Relaxed structures from a DFT study of an O vacancy near the interface of HfO2/SiO2 on Si(001)

They can include metastable forms and reference structures, such as a clean host or a free molecule. Learned potentials proposed many of the starting structures, and made any amorphous part.

A reaction's end (FH5Hf33O129Si122), relaxed in HSE06:
290
Lattice="10.8885 0 0 0 10.8885 0 1.0762 -0.3654 37.9438" pbc="T T T"
O 2.869 2.688 0.157
O 8.334 8.077 0.217
Si 4.041 3.816 0.298
Si 9.472 9.234 0.276
Si 1.604 1.696 0.423
Si 2.013 7.022 0.376
Si 4.115 9.356 0.437
Si 7.21 6.944 0.506
Si 7.515 1.765 0.582
Si 9.183 3.537 0.63
Si 2.833 0.017 1.625
Si 0.252 8.112 1.55
Si 5.679 2.744 1.666
Si 3.03 5.426 1.719
Si 8.488 10.869 1.72
Si 8.311 5.35 1.806
Si 5.642 8.158 1.756
Si 0.111 2.721 1.862
Si 4.279 1.339 2.985
Si 9.794 6.755 3
Si 1.538 9.492 3.006
Si 1.57 4.118 3.073
Si 4.35 6.76 3.132
Si 7.044 9.533 3.055
Si 9.792 1.25 3.199
Si 6.933 4.065 3.167
Si 5.637 -0.015 4.386
Si 2.936 2.698 4.381
Si 8.357 2.664 4.44
Si 0.221 5.446 4.44
Si 2.921 8.147 4.387
Si 8.413 8.123 4.371
Si 5.65 5.424 4.54
Si 0.264 10.791 4.502
Si 1.617 1.327 5.792
Si 6.99 1.319 5.782
Si 4.258 4.036 5.807
Si 9.743 4.046 5.774
Si 1.576 6.8 5.78
Si 7.068 6.792 5.805
Si 9.743 9.448 5.802
Si 4.296 9.498 5.763
Si 8.369 -0.049 7.112
Si 0.222 2.682 7.131
Si 5.644 2.681 7.139
Si 2.915 5.427 7.133
Si 5.672 8.145 7.135
Si 2.964 -0.031 7.161
Si 8.402 5.401 7.162
Si 0.213 8.104 7.166
Si 4.327 1.329 8.529
Si 9.726 1.311 8.473
Si 7.011 4.03 8.493
Si 1.57 4.066 8.49
Si 9.756 6.747 8.544
Si 4.303 6.763 8.485
Si 1.579 9.476 8.493
Si 7.037 9.498 8.502
Si 11.069 -0.071 9.82
Si 2.958 2.733 9.834
Si 5.655 5.393 9.846
Si 5.711 -0.025 9.875
Si 8.358 2.654 9.85
Si 11.104 5.374 9.898
Si 2.957 8.128 9.851
Si 8.382 8.129 9.871
Si 1.563 1.331 11.072
Si 9.695 4.003 11.218
Si 1.597 6.762 11.213
Si 6.997 6.762 11.197
Si 4.349 9.494 11.189
Si 7.054 1.305 11.296
Si 4.328 4.051 11.259
Si 9.726 9.488 11.259
Si 2.967 0.048 12.402
Si 11.057 2.551 12.477
Si 5.685 2.676 12.643
Si 2.968 5.444 12.595
Si 8.344 5.409 12.553
Si 5.681 8.127 12.59
Si 11.132 8.129 12.567
Si 8.377 -0.086 12.708
Si 1.538 3.958 13.71
Si 1.678 9.568 13.748
Si 4.286 1.272 13.929
Si 9.743 6.766 13.896
Si 9.851 1.186 14.042
Si 7.035 4.054 14.002
Si 4.269 6.86 14.006
Si 7.008 9.425 14.091
Si 10.942 5.131 15.036
Si 2.627 2.45 15.098
Si 8.746 2.904 15.186
Si 3.33 8.732 15.169
Si 5.13 10.349 15.191
Si 5.862 5.716 15.262
Si 0.641 0.017 15.366
Si 8.228 7.808 15.39
O 9.846 4.044 15.649
O 1.628 1.302 15.696
O 7.082 6.7 15.699
H 0.837 5.77 16.114
O 3.041 3.331 16.403
O 8.124 2.227 16.534
H 5.414 -0.134 16.597
O 2.558 8.701 16.648
O 5.096 5.449 16.677
O 8.852 8.116 16.88
Si 1.285 9.53 17.307
F 9.672 -0.016 17.853
Si 2.572 3.463 17.942
O 6.44 3.629 17.883
Si 7.828 2.812 18.003
O 10.084 6.025 17.967
O 11.186 8.426 17.986
O 1.047 4.048 18.052
Si 5.284 4.732 18.097
Si 9.797 7.615 18.103
O 9.187 3.595 18.46
O 1.897 10.41 18.545
O 2.678 2.019 18.629
O 3.79 4.325 18.602
Si 10.489 4.588 18.613
H 9.551 0.089 18.781
O 7.409 1.65 19.028
O 5.92 5.653 19.272
Si 2.04 0.829 19.485
O 9.065 7.861 19.566
O 11.436 1.343 19.902
O 6.635 10.175 19.97
O 10.698 4.801 20.191
Si 7.494 0.64 20.26
O 9.123 0.35 20.354
O 2.887 0.596 20.841
Si 6.358 5.263 20.782
Si 10.372 1.117 21.061
O 7.799 4.613 21.072
Si 9.195 8.056 21.174
Hf 5.973 8.87 21.283
O 5.26 4.231 21.416
O 6.348 6.733 21.489
O 10.35 9.012 21.591
O 7.12 1.249 21.687
O 3.227 5.824 21.66
Hf 9.697 4.541 21.8
O 9.993 2.485 21.895
O 4.135 8.296 21.881
O 9.297 6.644 22.025
O 7.841 8.626 21.984
O 1.539 7.766 22.149
O 2.849 3.2 22.151
Si 3.87 4.434 22.178
O 10.972 0.336 22.339
Si 2.999 7.251 22.366
O 5.391 10.325 22.576
Hf 3.124 1.09 22.745
O 11.262 4.86 23.136
Hf 0.677 9.294 23.125
Hf 7.563 6.696 23.299
O 2.568 10.025 23.277
Hf 6.565 0.892 23.558
O 4.877 1.985 23.574
O 1.566 1.872 23.688
O 3.823 4.662 23.833
O 6.458 5.073 23.812
O 8.839 4.93 23.924
Hf 10.415 1.601 23.961
O 8.392 2.043 24.024
O 3.334 7.271 24.038
O 5.868 7.666 24.035
Hf 4.423 9.25 24.123
Hf 1.83 3.881 24.161
O 10.632 -0.22 24.737
Hf 10.411 6.086 24.719
O 11.445 7.884 24.654
O 8.711 7.492 24.767
O 6.21 10.194 24.899
Hf 7.484 3.671 25.009
Hf 5.03 5.972 24.979
O 3.705 0.372 25.07
O 10.999 3.118 25.254
O 1.363 5.536 25.441
O 6.557 1.724 25.537
Hf 4.521 2.232 25.708
O 2.698 3.054 25.876
O 5.569 4.057 25.913
Hf 2.143 7.362 26.005
O 3.697 8.818 26.023
O 6.688 6.309 26.321
O 3.742 6.071 26.499
O 8.599 9.812 26.52
O 9.772 6.04 26.594
Hf 6.811 -0.209 26.765
Hf 8.29 7.622 26.773
Hf 10.518 10.471 26.789
O 1.453 0.817 26.856
O 7.973 3.796 26.905
O 1.271 9.162 26.872
Hf 3.011 10.51 26.916
O 9.925 1.502 27.039
Hf 0.929 2.753 27.155
O 4.683 0.935 27.349
O 6.502 8.855 27.563
Hf 6.501 4.958 27.891
O 9.964 7.97 28.016
O 1.93 6.938 28.06
O 7.256 1.177 28.183
O 10.378 3.956 28.196
O 2.238 3.818 28.312
Hf 8.865 2.539 28.379
O 4.904 3.711 28.454
Hf 3.365 5.507 28.485
O 8.014 6.212 28.54
Hf 9.946 5.898 28.741
O 5.206 6.431 28.84
O 2.763 9.752 28.877
O 10.615 10.365 28.866
Hf 0.821 8.546 28.975
Hf 5.589 1.92 29.201
O 0.915 1.906 29.357
O 7.29 3.504 29.408
Hf 5.765 8.364 29.394
O 5.4 10.513 29.641
O 3.726 1.54 29.897
O 11.055 6.968 30.105
Hf 2.352 3.004 30.199
O 9.261 1.902 30.262
O 2.891 5.135 30.369
O 7.371 8.234 30.382
Hf 3.609 10.398 30.525
Hf 10.888 0.518 30.581
O 9.538 4.67 30.765
O 4.415 8.515 30.899
O 0.891 9.386 30.882
O 5.851 2.519 31.244
Hf 7.924 3.268 31.4
O 1.938 0.871 31.601
O 1.065 3.713 31.662
Si 7.712 8.431 31.946
Si 10.583 4.517 31.976
O 3.513 3.416 32.057
O 7.072 4.945 32.096
Hf 11.159 7.89 32.144
O 9.172 7.872 32.197
O 9.878 0.124 32.272
O 2.402 7.239 32.257
O 7.466 9.978 32.318
Si 4.826 2.618 32.513
Hf 2.519 5.213 32.457
O 7.817 1.732 32.63
O 11.244 5.837 32.612
O 3.205 9.861 32.696
O 6.513 7.614 32.77
Si 8.411 0.272 32.925
O 4.241 1.138 32.866
O 4.736 5.979 32.95
Si 2.733 0.494 32.991
Hf 4.057 7.978 32.968
O 9.789 3.608 33.092
Si 6.383 5.964 33.106
O 5.424 3.312 33.859
O 11.18 8.72 33.943
O 1.916 0.793 34.311
O 2.446 5.223 34.414
O 8.27 0.08 34.544
O 7.188 5.854 34.519
Si 9.995 3.442 34.752
O 3.419 7.635 34.82
O 11.516 2.886 35.103
O 3.489 2.522 35.343
O 8.803 2.506 35.267
O 9.63 4.909 35.306
O 9.261 7.458 35.259
Si 5.113 2.783 35.386
Si 2.451 6.467 35.442
Si 10.754 8.134 35.376
O 6.209 1.568 35.516
Si 1.958 1.947 35.461
Si 8.482 6.059 35.492
Si 7.821 1.245 35.568
O 11.833 6.987 35.729
O 5.437 3.773 36.64
O 10.803 9.201 36.627
O 1.875 1.24 36.913
O 2.874 5.89 36.901
O 7.858 5.987 36.986
O 8.157 0.782 37.066
H 10.732 3.587 37.239
H 5.841 9.563 37.171
O 4.108 7.861 37.906

A reaction's end (FH5Hf33O129Si122), relaxed in HSE06:
290
Lattice="10.8885 0 0 0 10.8885 0 1.0762 -0.3654 37.9438" pbc="T T T"
O 2.834 2.732 0.16
O 8.294 8.126 0.21
Si 4.013 3.852 0.292
Si 9.444 9.271 0.262
Si 1.575 1.734 0.421
Si 1.981 7.058 0.371
Si 4.072 9.402 0.422
Si 7.179 6.983 0.492
Si 7.485 1.805 0.576
Si 9.146 3.584 0.615
Si 0.216 8.149 1.541
Si 2.797 0.059 1.623
Si 8.458 0.022 1.707
Si 5.646 2.782 1.66
Si 3.002 5.468 1.711
Si 5.604 8.203 1.732
Si 0.073 2.771 1.843
Si 8.275 5.394 1.799
Si 4.237 1.386 2.979
Si 9.752 6.803 2.993
Si 1.493 9.538 2.997
Si 7.001 9.581 3.035
Si 1.527 4.168 3.057
Si 4.311 6.813 3.116
Si 9.75 1.307 3.179
Si 6.891 4.114 3.156
Si 5.594 0.031 4.373
Si 2.886 2.748 4.366
Si 8.315 2.714 4.425
Si 0.179 5.495 4.428
Si 2.879 8.194 4.374
Si 8.365 8.175 4.356
Si 0.213 -0.038 4.48
Si 5.605 5.478 4.525
Si 1.558 1.384 5.774
Si 6.942 1.373 5.764
Si 4.206 4.093 5.785
Si 9.693 4.101 5.759
Si 7.016 6.849 5.791
Si 1.531 6.852 5.767
Si 4.246 9.55 5.751
Si 9.686 9.519 5.777
Si 2.901 0.026 7.134
Si 8.306 0.005 7.104
Si 5.593 2.741 7.11
Si 11.053 2.738 7.121
Si 2.864 5.475 7.123
Si 8.35 5.461 7.14
Si 5.617 8.198 7.128
Si 11.055 8.184 7.125
Si 4.26 1.393 8.484
Si 9.66 1.371 8.459
Si 1.512 4.121 8.483
Si 6.948 4.096 8.468
Si 4.245 6.814 8.478
Si 9.7 6.846 8.486
Si 1.527 9.536 8.479
Si 6.966 9.561 8.503
Si 5.597 0.035 9.85
Si 11.005 -0.015 9.799
Si 8.278 2.716 9.825
Si 2.914 2.78 9.818
Si 5.601 5.452 9.841
Si 11.051 5.501 9.829
Si 2.902 8.183 9.843
Si 8.327 8.188 9.852
Si 1.522 1.363 11.046
Si 9.616 4.16 11.095
Si 6.92 1.375 11.25
Si 1.535 6.838 11.213
Si 6.942 6.832 11.192
Si 4.275 9.538 11.209
Si 9.663 9.547 11.242
Si 4.266 4.112 11.253
Si 11.035 2.77 12.269
Si 2.843 0.028 12.449
Si 8.274 5.464 12.54
Si 8.238 -0.025 12.611
Si 2.93 5.527 12.589
Si 5.661 8.204 12.612
Si 11.062 8.19 12.583
Si 5.583 2.729 12.665
Si 9.67 1.492 13.635
Si 1.493 4.034 13.67
Si 4.174 1.276 13.923
Si 9.677 6.806 13.888
Si 1.552 9.582 13.899
Si 6.943 4.139 14.012
Si 4.242 6.931 14.017
Si 6.994 9.493 14.148
Si 11.133 0.325 14.95
Si 2.477 2.44 15.048
Si 10.898 5.182 15.011
Si 8.682 2.992 15.118
Si 5.073 10.401 15.216
Si 5.827 5.789 15.318
Si 3.305 8.733 15.271
Si 8.244 7.839 15.463
O 1.307 1.406 15.572
O 9.801 4.095 15.611
O 7.026 6.8 15.781
H 0.812 5.792 16.094
F 10.127 10.673 16.082
O 2.986 3.207 16.382
O 8.21 2.172 16.451
H 5.345 -0.041 16.613
O 5.101 5.373 16.717
O 2.788 8.442 16.836
O 8.995 8.044 16.922
H 1.159 10.282 16.851
Si 1.654 9.237 17.714
O 6.521 3.523 17.828
Si 2.604 3.249 17.948
Si 7.908 2.696 17.952
O 10.159 5.905 17.981
O 1.106 3.887 18.114
Si 5.331 4.578 18.098
Si 9.905 7.496 18.161
O 11.342 8.248 18.174
O 9.257 3.475 18.442
O 2.697 1.745 18.527
O 3.867 4.061 18.593
Si 10.55 4.466 18.636
O 7.514 1.502 18.944
O 2.291 10.025 18.987
O 5.941 5.489 19.29
Si 2.216 0.647 19.603
O 9.132 7.746 19.593
O 0.673 1.079 19.907
O 6.706 10.085 19.966
Si 7.58 0.553 20.239
O 10.734 4.707 20.209
O 9.171 0.252 20.43
Si 6.399 5.162 20.809
O 3.086 0.664 20.947
Si 10.454 0.982 21.052
O 7.845 4.522 21.102
Si 9.263 7.972 21.197
Hf 6.041 8.804 21.286
O 5.304 4.146 21.471
O 6.396 6.65 21.48
O 7.122 1.212 21.632
O 10.408 8.936 21.617
O 3.301 5.773 21.685
Hf 9.744 4.44 21.825
O 10.109 2.392 21.86
O 4.198 8.248 21.899
O 9.362 6.559 22.045
O 7.901 8.536 21.994
O 2.871 3.175 22.235
Si 3.921 4.383 22.233
O 1.604 7.71 22.161
O 11.066 0.261 22.368
Si 3.065 7.202 22.383
O 5.489 10.256 22.585
Hf 3.186 1.063 22.864
Hf 0.741 9.235 23.142
O 11.303 4.803 23.155
Hf 7.619 6.632 23.298
O 2.635 9.966 23.303
Hf 6.625 0.867 23.526
O 4.951 1.97 23.599
O 1.599 1.832 23.749
O 6.505 5.025 23.837
O 3.875 4.628 23.882
O 8.887 4.872 23.939
Hf 10.467 1.549 23.955
O 8.441 2.012 23.988
O 5.929 7.619 24.037
O 3.394 7.227 24.055
Hf 4.496 9.197 24.119
Hf 1.872 3.846 24.195
Hf 10.454 6.039 24.73
O 11.492 7.836 24.669
O 8.753 7.439 24.77
O 10.664 10.625 24.752
O 6.246 10.179 24.906
Hf 7.537 3.626 25.023
Hf 5.085 5.944 25.002
O 3.74 0.375 25.064
O 11.027 3.081 25.275
O 6.626 1.694 25.542
O 1.406 5.501 25.463
Hf 4.586 2.218 25.736
O 2.751 3.015 25.904
O 5.627 4.032 25.945
Hf 2.192 7.332 26.016
O 3.743 8.799 26.02
O 6.725 6.292 26.345
O 3.789 6.046 26.517
O 8.636 9.772 26.524
O 9.81 6.007 26.604
Hf 6.858 -0.228 26.765
Hf 8.332 7.591 26.777
Hf 10.554 10.437 26.799
O 1.483 0.784 26.864
O 8.018 3.772 26.921
O 1.315 9.134 26.875
Hf 3.05 10.488 26.907
O 9.953 1.464 27.057
Hf 0.961 2.72 27.168
O 4.728 0.903 27.353
O 6.527 8.842 27.571
Hf 6.539 4.931 27.907
O 10.011 7.946 28.013
O 1.973 6.914 28.071
O 7.288 1.151 28.199
O 10.413 3.927 28.211
O 2.265 3.796 28.326
Hf 8.899 2.512 28.39
O 4.935 3.684 28.464
Hf 3.406 5.477 28.496
O 8.056 6.189 28.55
Hf 9.985 5.872 28.747
O 5.244 6.406 28.857
O 2.804 9.732 28.87
O 10.647 10.336 28.878
Hf 0.864 8.522 28.979
Hf 5.62 1.888 29.217
O 0.941 1.879 29.364
O 7.32 3.477 29.419
Hf 5.785 8.35 29.394
O 5.426 10.506 29.667
O 3.748 1.524 29.902
O 11.089 6.952 30.113
Hf 2.372 2.984 30.209
O 9.292 1.885 30.279
O 2.916 5.118 30.379
O 7.393 8.229 30.379
Hf 3.624 10.383 30.528
Hf 10.912 0.496 30.589
O 9.56 4.662 30.762
O 4.43 8.5 30.901
O 0.936 9.371 30.886
O 5.871 2.506 31.255
Hf 7.949 3.254 31.407
O 1.961 0.862 31.608
O 1.081 3.701 31.669
Si 7.732 8.417 31.944
Si 10.601 4.51 31.976
O 3.526 3.4 32.065
O 7.086 4.932 32.093
Hf 11.18 7.878 32.141
O 9.191 7.855 32.193
O 9.898 0.101 32.281
O 2.417 7.228 32.261
O 7.486 9.96 32.33
Si 4.843 2.61 32.519
Hf 2.536 5.202 32.461
O 7.837 1.716 32.635
O 11.261 5.827 32.618
O 3.228 9.854 32.706
O 6.527 7.599 32.76
Si 8.431 0.256 32.931
O 4.262 1.132 32.888
O 4.746 5.967 32.949
Si 2.755 0.486 32.999
Hf 4.074 7.969 32.964
O 9.791 3.607 33.088
Si 6.394 5.951 33.099
O 5.433 3.32 33.861
O 11.189 8.724 33.935
O 1.925 0.791 34.312
O 2.452 5.224 34.42
O 7.194 5.849 34.514
O 8.275 0.079 34.554
Si 9.993 3.446 34.747
O 3.431 7.635 34.819
O 11.514 2.89 35.095
O 3.487 2.528 35.342
O 8.799 2.514 35.262
O 9.633 4.914 35.302
O 9.265 7.463 35.252
Si 5.11 2.793 35.384
Si 2.454 6.474 35.439
Si 10.756 8.144 35.366
O 6.204 1.576 35.515
Si 1.956 1.953 35.452
Si 8.486 6.065 35.483
Si 7.816 1.253 35.561
O 11.837 7.001 35.728
O 5.426 3.788 36.635
O 10.793 9.219 36.613
O 1.859 1.256 36.909
O 2.865 5.906 36.905
O 7.853 6.006 36.976
O 8.14 0.803 37.066
H 10.693 3.636 37.224
H 5.789 9.613 37.154
O 4.059 7.91 37.898

A reaction's end (H4Hf33O129Si122), relaxed in HSE06:
288
Lattice="10.8885 0 0 0 10.8885 0 1.0762 -0.3654 37.9438" pbc="T T T"
O 2.866 2.69 0.166
O 8.33 8.08 0.224
Si 4.04 3.817 0.3
Si 9.47 9.236 0.277
Si 1.602 1.698 0.428
Si 2.011 7.024 0.378
Si 4.111 9.36 0.441
Si 7.207 6.945 0.508
Si 7.514 1.767 0.584
Si 9.181 3.54 0.633
Si 2.83 0.02 1.631
Si 0.25 8.114 1.552
Si 8.487 -0.017 1.722
Si 5.677 2.746 1.669
Si 3.029 5.429 1.721
Si 8.308 5.353 1.81
Si 5.639 8.161 1.758
Si 0.108 2.724 1.865
Si 4.276 1.343 2.99
Si 9.791 6.759 3.003
Si 1.534 9.495 3.01
Si 1.567 4.122 3.075
Si 4.346 6.763 3.135
Si 7.041 9.537 3.057
Si 9.789 1.254 3.203
Si 6.93 4.069 3.17
Si 5.634 -0.011 4.39
Si 2.932 2.703 4.384
Si 8.354 2.668 4.443
Si 0.218 5.451 4.443
Si 8.41 8.128 4.375
Si 2.917 8.151 4.39
Si 5.646 5.428 4.544
Si 0.26 10.795 4.505
Si 1.613 1.333 5.795
Si 6.986 1.323 5.785
Si 4.254 4.042 5.811
Si 9.739 4.051 5.777
Si 1.572 6.805 5.784
Si 7.064 6.797 5.809
Si 4.291 9.502 5.766
Si 9.737 9.454 5.806
Si 8.363 -0.044 7.118
Si 0.217 2.688 7.135
Si 5.64 2.686 7.142
Si 2.911 5.433 7.138
Si 5.667 8.151 7.139
Si 2.959 -0.025 7.164
Si 8.398 5.407 7.164
Si 0.208 8.11 7.169
Si 4.323 1.335 8.532
Si 9.72 1.319 8.477
Si 7.006 4.037 8.496
Si 1.565 4.074 8.495
Si 4.298 6.769 8.491
Si 9.751 6.754 8.547
Si 1.574 9.483 8.496
Si 7.03 9.504 8.508
Si 11.063 -0.064 9.823
Si 2.956 2.74 9.836
Si 5.702 -0.02 9.881
Si 8.352 2.662 9.854
Si 5.651 5.399 9.851
Si 11.101 5.384 9.902
Si 2.951 8.136 9.855
Si 8.375 8.134 9.875
Si 1.56 1.338 11.071
Si 9.69 4.014 11.22
Si 1.592 6.772 11.22
Si 6.992 6.768 11.205
Si 4.34 9.5 11.199
Si 7.046 1.314 11.3
Si 4.325 4.057 11.264
Si 9.717 9.495 11.261
Si 2.957 0.057 12.411
Si 11.057 2.563 12.47
Si 8.342 5.417 12.563
Si 2.967 5.452 12.597
Si 5.673 8.132 12.598
Si 11.122 8.139 12.572
Si 8.365 -0.081 12.709
Si 5.68 2.682 12.652
Si 1.534 3.97 13.708
Si 1.662 9.579 13.757
Si 4.276 1.28 13.939
Si 9.736 6.781 13.908
Si 9.843 1.201 14.025
Si 7.035 4.058 14.01
Si 4.266 6.861 14.017
Si 6.995 9.435 14.099
Si 10.944 5.146 15.035
Si 2.618 2.465 15.102
Si 8.754 2.913 15.186
Si 3.312 8.729 15.169
Si 5.112 10.353 15.202
Si 5.868 5.717 15.271
Si 0.621 0.041 15.369
Si 8.219 7.825 15.403
O 9.85 4.056 15.644
O 1.613 1.321 15.7
O 7.081 6.71 15.71
H 0.843 5.783 16.112
O 3.031 3.351 16.403
O 8.176 2.205 16.538
H 5.399 -0.133 16.608
O 2.515 8.68 16.638
O 5.12 5.421 16.686
O 8.831 8.156 16.897
Si 1.28 9.541 17.313
Si 2.567 3.481 17.946
O 6.438 3.568 17.887
Si 7.854 2.793 18.007
O 10.094 6.06 17.966
O 11.13 8.507 18.014
O 1.049 4.083 18.053
Si 5.304 4.697 18.104
Si 9.772 7.641 18.124
O 9.187 3.629 18.444
O 1.931 10.42 18.52
O 2.655 2.034 18.623
O 3.801 4.32 18.606
Si 10.489 4.617 18.616
O 7.499 1.595 19.003
O 5.956 5.613 19.27
Si 2.028 0.837 19.475
O 9.045 7.862 19.586
O 11.404 1.308 19.855
O 6.639 10.151 19.966
O 10.692 4.819 20.193
Si 7.52 0.608 20.263
O 9.104 0.283 20.475
O 2.875 0.601 20.826
Si 6.372 5.236 20.791
Si 10.374 1.072 21.049
O 7.807 4.577 21.083
Si 9.189 8.049 21.196
Hf 5.979 8.852 21.278
O 5.26 4.214 21.415
O 6.36 6.709 21.488
O 7.052 1.268 21.648
O 10.347 8.994 21.625
O 3.229 5.81 21.66
Hf 9.703 4.517 21.809
O 10.024 2.462 21.884
O 4.142 8.275 21.87
O 9.292 6.626 22.027
O 7.836 8.611 22.007
O 2.842 3.192 22.144
O 1.549 7.758 22.148
Si 3.87 4.418 22.176
O 11.051 0.332 22.323
Si 3.007 7.239 22.365
O 5.402 10.303 22.572
Hf 3.116 1.08 22.733
O 11.269 4.85 23.138
Hf 0.694 9.285 23.13
Hf 7.566 6.681 23.305
O 2.592 10.012 23.275
Hf 6.564 0.889 23.528
O 4.864 1.966 23.567
O 1.586 1.866 23.711
O 3.829 4.644 23.832
O 6.463 5.054 23.815
Hf 10.431 1.592 23.94
O 8.847 4.915 23.925
O 8.401 2.027 24.003
O 3.341 7.258 24.037
O 5.872 7.649 24.039
Hf 4.435 9.24 24.127
Hf 1.837 3.875 24.168
O 10.638 -0.227 24.727
Hf 10.416 6.076 24.721
O 11.455 7.872 24.659
O 8.718 7.478 24.769
O 6.218 10.189 24.89
Hf 7.492 3.652 25.007
Hf 5.034 5.957 24.981
O 3.712 0.355 25.083
O 10.999 3.104 25.251
O 1.366 5.524 25.447
O 6.561 1.719 25.518
Hf 4.522 2.219 25.701
O 2.704 3.049 25.884
O 5.575 4.044 25.919
Hf 2.15 7.352 26.008
O 3.705 8.805 26.027
O 6.691 6.302 26.323
O 3.746 6.057 26.501
O 8.61 9.801 26.514
O 9.776 6.029 26.595
Hf 6.826 -0.214 26.751
Hf 8.296 7.612 26.773
Hf 10.529 10.466 26.784
O 1.459 0.808 26.859
O 7.977 3.785 26.904
O 1.278 9.155 26.873
Hf 3.019 10.5 26.919
O 9.931 1.492 27.043
Hf 0.932 2.745 27.154
O 4.689 0.936 27.351
O 6.509 8.856 27.561
Hf 6.504 4.949 27.89
O 9.968 7.958 28.018
O 1.935 6.93 28.062
O 7.258 1.171 28.174
O 10.38 3.946 28.198
O 2.237 3.812 28.317
Hf 8.868 2.53 28.379
O 4.904 3.711 28.463
Hf 3.372 5.497 28.488
O 8.018 6.202 28.541
Hf 9.95 5.889 28.741
O 5.21 6.429 28.839
O 2.769 9.741 28.882
O 10.619 10.355 28.862
Hf 0.825 8.537 28.975
Hf 5.59 1.91 29.197
O 0.916 1.897 29.361
O 7.292 3.493 29.408
Hf 5.768 8.362 29.391
O 5.403 10.511 29.645
O 3.727 1.534 29.899
O 11.059 6.959 30.108
Hf 2.353 2.996 30.201
O 9.26 1.89 30.262
O 2.893 5.129 30.373
O 7.373 8.232 30.382
Hf 3.612 10.393 30.528
Hf 10.888 0.508 30.58
O 9.54 4.659 30.77
O 4.422 8.511 30.903
O 0.891 9.378 30.882
O 5.853 2.51 31.245
Hf 7.924 3.259 31.399
O 1.939 0.864 31.605
O 1.068 3.706 31.667
Si 7.714 8.426 31.946
Si 10.585 4.509 31.981
O 3.515 3.409 32.06
O 7.074 4.935 32.1
Hf 11.161 7.882 32.143
O 9.174 7.865 32.198
O 9.881 0.116 32.275
O 2.404 7.232 32.259
O 7.468 9.97 32.324
Si 4.828 2.61 32.514
Hf 2.521 5.206 32.458
O 7.821 1.726 32.636
O 11.246 5.83 32.615
O 3.206 9.854 32.701
O 6.517 7.605 32.77
Si 8.415 0.266 32.928
O 4.242 1.132 32.872
Si 2.734 0.487 32.994
O 4.738 5.972 32.953
Hf 4.06 7.971 32.966
O 9.793 3.602 33.1
Si 6.386 5.957 33.108
O 5.426 3.305 33.861
O 11.182 8.713 33.944
O 1.918 0.788 34.316
O 2.447 5.22 34.417
O 8.273 0.075 34.549
O 7.19 5.849 34.522
Si 9.997 3.438 34.757
O 3.423 7.632 34.822
O 11.519 2.883 35.111
O 8.806 2.502 35.275
O 9.632 4.904 35.314
O 9.263 7.453 35.264
O 3.491 2.516 35.35
Si 5.114 2.778 35.387
Si 2.454 6.465 35.443
Si 10.756 8.13 35.376
O 6.212 1.564 35.521
Si 1.959 1.942 35.464
Si 8.484 6.055 35.494
Si 7.823 1.241 35.57
O 11.836 6.986 35.735
O 5.437 3.769 36.642
O 10.802 9.199 36.628
O 1.875 1.236 36.919
O 2.877 5.89 36.904
O 7.857 5.987 36.989
O 8.156 0.779 37.071
H 10.734 3.592 37.244
H 5.837 9.569 37.176
O 4.104 7.865 37.911
